Relaxed structures: I4/mmm Na2HgO2(001) on I-43d Sc4C3(100)

5 cells of Na2HgO2(001) on 1 of Sc4C3(100), with [120] along [001]; the film is strained by −3.9% and −3.9% in the plane and +0.8% along its normal. The learned potential PET-MAD placed the film on the substrate, for up to three pairs of terminations. DFT then relaxed up to 6 Å on each side of the interface, with the rest of the substrate held and the rest of the film rigid, and the same atoms of each slab alone.

The interface (39 C, 15 Hg, 30 Na, 30 O and 52 Sc atoms), relaxed in r2SCAN+rVV10:
166
Lattice="7.1939 0 0 0 7.1939 0 0 0 56" pbc="T T F"
Sc 4.596 5.799 6.559
Sc 6.258 2.552 7.027
C 6.369 4.834 7.102
C 5.186 0.572 7.437
Sc 0.075 6.89 7.705
Sc 3.024 0.51 8.055
C 0.979 1.895 8.06
C 2.951 5.465 8.228
Sc 3.402 3.326 8.663
Sc 0.572 4.153 8.693
C 5.487 3.534 9.436
Sc 5.117 5.691 9.572
Sc 5.674 1.403 9.738
C 0.059 6.432 9.939
C 3.502 1.034 10.111
Sc 1.334 1.522 10.349
Sc 2.224 5.861 10.422
C 1.806 3.689 10.82
Sc 3.946 3.263 11.49
Sc 6.796 3.943 11.473
C 4.542 5.431 11.807
C 6.366 1.784 11.887
Sc 3.958 0.361 12.192
Sc 6.833 6.833 12.192
C 1.798 0 12.73
Sc 1.437 2.16 13.268
Sc 2.16 5.034 13.268
C 3.597 2.698 13.63
C 0 4.496 13.63
Sc 5.757 2.16 13.991
Sc 5.034 5.034 13.991
C 5.395 0 14.529
Sc 3.236 0.361 15.067
Sc 0.361 6.833 15.067
C 0.899 1.798 15.428
C 2.698 5.395 15.428
Sc 3.236 3.236 15.789
Sc 0.361 3.958 15.789
C 5.395 3.597 16.327
Sc 5.757 1.437 16.865
Sc 5.034 5.757 16.865
C 3.597 0.899 17.226
C 0 6.295 17.226
Sc 1.437 1.437 17.588
Sc 2.16 5.757 17.588
C 1.798 3.597 18.126
Sc 3.958 3.236 18.664
Sc 6.833 3.958 18.664
C 6.295 1.798 19.025
C 4.496 5.395 19.025
Sc 3.958 0.361 19.386
Sc 6.833 6.833 19.386
C 1.798 0 19.924
Sc 1.437 2.16 20.462
Sc 2.16 5.034 20.462
C 3.597 2.698 20.823
C 0 4.496 20.823
Sc 5.757 2.16 21.184
Sc 5.034 5.034 21.184
C 5.395 0 21.723
Sc 3.236 0.361 22.261
Sc 0.361 6.833 22.261
C 0.899 1.798 22.622
C 2.698 5.395 22.622
Sc 3.236 3.236 22.983
Sc 0.361 3.958 22.983
C 5.395 3.597 23.521
Sc 5.757 1.437 24.059
Sc 5.034 5.757 24.059
C 3.608 0.933 24.388
C 7.183 6.303 24.425
Sc 1.451 1.406 24.779
Sc 2.127 5.742 24.806
C 1.747 3.586 25.417
Sc 6.774 3.994 25.844
Sc 3.915 3.229 25.868
C 6.219 1.836 26.217
C 4.467 5.366 26.156
Sc 4.031 0.304 26.526
Sc 6.824 6.923 26.69
C 1.836 0.14 26.896
Sc 1.454 2.334 27.543
Sc 1.966 5.168 27.74
C 3.6 2.935 28.113
C 7.097 4.354 28.095
C 1.328 0.129 28.303
Sc 5.747 2.167 28.308
Sc 4.926 4.964 28.253
C 5.215 7.155 28.592
Sc 3.316 0.848 29.446
Sc 7.024 6.529 29.736
O 3.566 0.936 31.229
O 6.72 6.507 31.656
Na 4.315 5.889 31.925
Na 5.699 1.568 32.025
Na 0.161 4.188 31.964
Na 2.967 2.995 32.062
Na 1.759 0.131 32.246
O 5.141 3.774 32.391
O 0.783 2.103 32.522
O 2.194 5.13 32.459
Hg 6.593 6.51 33.852
Hg 5.161 3.684 34.4
Hg 4.1 0.587 34.508
Hg 0.839 2.144 34.516
Hg 2.262 5.09 34.463
O 6.702 6.473 35.87
O 5.201 3.633 36.379
O 2.316 5.029 36.435
O 0.853 2.176 36.482
O 3.743 0.736 36.587
Na 1.621 0.02 36.77
Na 5.898 1.452 36.803
Na 3.044 2.864 36.832
Na 0.151 4.354 36.764
Na 4.479 5.78 36.791
Na 3.756 0.737 38.785
Na 0.878 2.175 38.785
Na 5.194 3.614 38.785
Na 2.317 5.053 38.785
Na 6.633 6.492 38.785
O 1.597 0.017 39.175
O 5.914 1.456 39.175
O 3.036 2.895 39.175
O 0.159 4.333 39.175
O 4.475 5.772 39.175
Hg 1.595 0.017 41.172
Hg 5.912 1.456 41.172
Hg 3.034 2.895 41.172
Hg 0.156 4.333 41.172
Hg 4.473 5.772 41.172
O 1.597 0.018 43.17
O 5.914 1.456 43.17
O 3.036 2.895 43.17
O 0.159 4.334 43.17
O 4.475 5.773 43.17
Na 3.756 0.737 43.56
Na 0.878 2.175 43.56
Na 5.194 3.614 43.56
Na 2.317 5.053 43.56
Na 6.633 6.492 43.56
Na 1.598 0.017 45.496
Na 5.914 1.456 45.496
Na 3.036 2.895 45.496
Na 0.159 4.333 45.496
Na 4.475 5.772 45.496
O 3.754 0.737 45.878
O 0.876 2.176 45.878
O 5.192 3.614 45.878
O 2.315 5.053 45.878
O 6.631 6.492 45.878
Hg 3.756 0.736 47.864
Hg 0.879 2.174 47.864
Hg 5.195 3.613 47.864
Hg 2.317 5.052 47.864
Hg 6.634 6.491 47.864
O 3.76 0.738 49.859
O 0.883 2.177 49.859
O 5.199 3.616 49.859
O 2.321 5.054 49.859
O 6.638 6.493 49.859
Na 1.601 0.018 50.209
Na 5.918 1.457 50.209
Na 3.04 2.896 50.209
Na 0.163 4.334 50.209
Na 4.479 5.773 50.209

The strained slab of I4/mmm Na2HgO2(001) alone (15 Hg, 30 Na and 30 O atoms), relaxed in r2SCAN+rVV10:
75
Lattice="7.1939 0 0 0 7.1939 0 0 0 32" pbc="T T F"
Na 1.592 0.015 6.937
Na 5.909 1.453 6.937
Na 3.031 2.892 6.937
Na 0.153 4.331 6.936
Na 4.47 5.77 6.936
O 3.751 0.734 7.305
O 0.873 2.173 7.305
O 5.189 3.612 7.304
O 2.312 5.051 7.304
O 6.628 6.489 7.304
Hg 3.748 0.733 9.29
Hg 0.871 2.172 9.29
Hg 5.187 3.611 9.289
Hg 2.309 5.05 9.289
Hg 6.626 6.488 9.289
O 3.745 0.732 11.269
O 0.868 2.171 11.27
O 5.184 3.609 11.269
O 2.307 5.048 11.268
O 6.623 6.487 11.269
Na 1.587 0.013 11.672
Na 5.904 1.451 11.672
Na 3.026 2.89 11.672
Na 0.149 4.329 11.672
Na 4.465 5.768 11.672
Na 3.75 0.732 13.617
Na 0.872 2.171 13.617
Na 5.188 3.61 13.617
Na 2.311 5.049 13.617
Na 6.627 6.487 13.617
O 1.591 0.013 14.007
O 5.908 1.452 14.007
O 3.03 2.89 14.007
O 0.152 4.329 14.007
O 4.469 5.768 14.007
Hg 1.589 0.013 16.005
Hg 5.905 1.452 16.005
Hg 3.028 2.89 16.005
Hg 0.15 4.329 16.005
Hg 4.467 5.768 16.005
O 1.591 0.013 18.003
O 5.908 1.452 18.003
O 3.03 2.891 18.003
O 0.152 4.33 18.003
O 4.469 5.769 18.003
Na 3.749 0.732 18.392
Na 0.872 2.171 18.392
Na 5.188 3.61 18.392
Na 2.311 5.049 18.392
Na 6.627 6.487 18.392
Na 1.591 0.013 20.328
Na 5.908 1.452 20.328
Na 3.03 2.89 20.328
Na 0.153 4.329 20.328
Na 4.469 5.768 20.328
O 3.748 0.733 20.71
O 0.87 2.171 20.71
O 5.186 3.61 20.71
O 2.309 5.049 20.71
O 6.625 6.488 20.71
Hg 3.75 0.731 22.696
Hg 0.873 2.17 22.696
Hg 5.189 3.609 22.696
Hg 2.311 5.048 22.696
Hg 6.628 6.487 22.696
O 3.754 0.734 24.691
O 0.876 2.173 24.691
O 5.193 3.611 24.691
O 2.315 5.05 24.691
O 6.632 6.489 24.691
Na 1.595 0.014 25.041
Na 5.912 1.453 25.041
Na 3.034 2.891 25.041
Na 0.156 4.33 25.041
Na 4.473 5.769 25.041
